Relaxed structures from a DFT study of gaseous Mo(OMe); name: methoxomolybdenum

They can include metastable forms and fragments. An ion may have rearranged or come apart. Learned potentials proposed many of the starting structures.

The neutral form of Mo(OMe) (1 C, 3 H, 1 Mo and 1 O atoms, sextet), relaxed in ωB97X-D3(BJ):
6
pbc="F F F"
Mo -0.816 -1.831 1.427
C 0.195 0.401 -0.282
O -0.654 -0.708 -0.115
H -0.007 1.189 0.457
H 0.028 0.826 -1.278
H 1.254 0.123 -0.208

The cation of Mo(OMe) (1 C, 3 H, 1 Mo and 1 O atoms, charge +1, quintet), relaxed in ωB97X-D3(BJ):
6
pbc="F F F"
Mo -1.484 -1.811 0.858
C 0.324 0.41 -0.234
O -0.265 -0.5 0.712
H 1.402 0.257 -0.193
H -0.055 0.223 -1.239
H 0.079 1.42 0.095

The anion of Mo(OMe) (1 C, 3 H, 1 Mo and 1 O atoms, charge -1, quintet), relaxed in ωB97X-D3(BJ):
6
pbc="F F F"
Mo 1.029 -2.246 0.076
C -0.216 0.471 0.009
O 0.289 -0.601 -0.721
H 0.546 0.947 0.649
H -1.054 0.184 0.666
H -0.593 1.246 -0.68
